Relaxed structures: Rh(001) on AlF3(01−12) (rhombohedral trifluoride structure)

The metal film is strained to fit the substrate, and the learned potential PET-MAD placed it. DFT then relaxed the substrate's upper half and the film's two nearest planes, with the rest of the film rigid.

The substrate's slab alone (24 Al and 72 F atoms), relaxed in r2SCAN+rVV10:
96
Lattice="9.603 0 0 0 10.0044 0 0 0 29.1705" pbc="T T F"
F 2.884 2.199 5.5
F 7.686 2.199 5.5
F 2.884 7.201 5.5
F 7.686 7.201 5.5
F 1.29 0.629 6.813
F 6.091 0.629 6.813
F 1.29 5.631 6.813
F 6.091 5.631 6.813
F 0.893 3.173 6.856
F 5.695 3.173 6.856
F 0.893 8.175 6.856
F 5.695 8.175 6.856
Al 2.368 2.1 7.082
Al 7.17 2.1 7.082
Al 2.368 7.102 7.082
Al 7.17 7.102 7.082
Al 0.002 4.584 7.382
Al 4.803 4.584 7.382
Al 0.002 9.586 7.382
Al 4.803 9.586 7.382
F 3.769 0.99 7.54
F 8.57 0.99 7.54
F 3.769 5.992 7.54
F 8.57 5.992 7.54
F 3.357 3.596 7.564
F 8.158 3.596 7.564
F 3.357 8.598 7.564
F 8.158 8.598 7.564
F 1.941 2.004 8.924
F 6.742 2.004 8.924
F 1.941 7.006 8.924
F 6.742 7.006 8.924
F 0.547 4.514 9.027
F 5.348 4.514 9.027
F 0.547 9.516 9.027
F 5.348 9.516 9.027
F 3.358 0.427 10.357
F 8.16 0.427 10.357
F 3.844 2.929 10.357
F 8.646 2.929 10.357
F 3.358 5.43 10.357
F 8.16 5.43 10.357
F 3.844 7.931 10.357
F 8.646 7.931 10.357
Al 2.401 1.911 10.707
Al 7.202 1.911 10.707
Al 0 4.412 10.707
Al 4.801 4.412 10.707
Al 2.401 6.913 10.707
Al 7.202 6.913 10.707
Al 0 9.414 10.707
Al 4.801 9.414 10.707
F 0.966 0.895 11.068
F 5.768 0.895 11.068
F 1.444 3.383 11.068
F 6.246 3.383 11.068
F 0.966 5.898 11.068
F 5.768 5.898 11.068
F 1.444 8.385 11.068
F 6.246 8.385 11.068
F 2.958 1.808 12.387
F 7.76 1.808 12.387
F 2.958 6.81 12.387
F 7.76 6.81 12.387
F 4.345 4.318 12.489
F 9.146 4.318 12.489
F 4.345 9.32 12.489
F 9.146 9.32 12.489
F 0.964 2.726 13.85
F 5.766 2.726 13.85
F 0.964 7.729 13.85
F 5.766 7.729 13.85
F 1.375 0.329 13.872
F 6.177 0.329 13.872
F 1.375 5.332 13.872
F 6.177 5.332 13.872
Al 2.411 1.737 14.03
Al 7.213 1.737 14.03
Al 2.411 6.739 14.03
Al 7.213 6.739 14.03
Al 4.777 4.222 14.332
Al 9.579 4.222 14.332
Al 4.777 9.224 14.332
Al 9.579 9.224 14.332
F 3.697 0.689 14.602
F 8.498 0.689 14.602
F 3.303 3.147 14.559
F 8.104 3.147 14.559
F 3.697 5.691 14.602
F 8.498 5.691 14.602
F 3.303 8.149 14.559
F 8.104 8.149 14.559
F 0.492 4.124 15.913
F 5.294 4.124 15.913
F 0.492 9.126 15.913
F 5.294 9.126 15.913

The strained film alone (52 Rh atoms), relaxed in r2SCAN+rVV10:
52
Lattice="9.603 0 0 0 10.0044 0 0 0 29.1705" pbc="T T F"
Rh 2.242 0.548 18.177
Rh 5.936 1.318 18.177
Rh 0.026 2.087 18.177
Rh 3.72 2.857 18.177
Rh 7.413 3.627 18.177
Rh 1.504 4.396 18.177
Rh 5.197 5.166 18.177
Rh 8.89 5.935 18.177
Rh 2.981 6.705 18.177
Rh 6.674 7.474 18.177
Rh 0.765 8.244 18.177
Rh 4.458 9.014 18.177
Rh 8.152 9.783 18.177
Rh 0.393 0.164 19.968
Rh 4.087 0.934 19.968
Rh 7.78 1.703 19.968
Rh 1.871 2.473 19.968
Rh 5.564 3.243 19.968
Rh 9.258 4.012 19.968
Rh 3.348 4.782 19.968
Rh 7.041 5.551 19.968
Rh 1.132 6.321 19.968
Rh 4.825 7.09 19.968
Rh 8.519 7.86 19.968
Rh 2.609 8.63 19.968
Rh 6.303 9.399 19.968
Rh 2.24 0.55 21.838
Rh 5.934 1.32 21.838
Rh 0.024 2.089 21.838
Rh 3.718 2.859 21.838
Rh 7.411 3.628 21.838
Rh 1.502 4.398 21.838
Rh 5.195 5.168 21.838
Rh 8.888 5.937 21.838
Rh 2.979 6.707 21.838
Rh 6.672 7.476 21.838
Rh 0.763 8.246 21.838
Rh 4.456 9.015 21.838
Rh 8.15 9.785 21.838
Rh 0.394 0.165 23.732
Rh 4.087 0.935 23.732
Rh 7.78 1.704 23.732
Rh 1.871 2.474 23.732
Rh 5.564 3.244 23.732
Rh 9.258 4.013 23.732
Rh 3.348 4.783 23.732
Rh 7.042 5.552 23.732
Rh 1.132 6.322 23.732
Rh 4.826 7.091 23.732
Rh 8.519 7.861 23.732
Rh 2.61 8.631 23.732
Rh 6.303 9.4 23.732
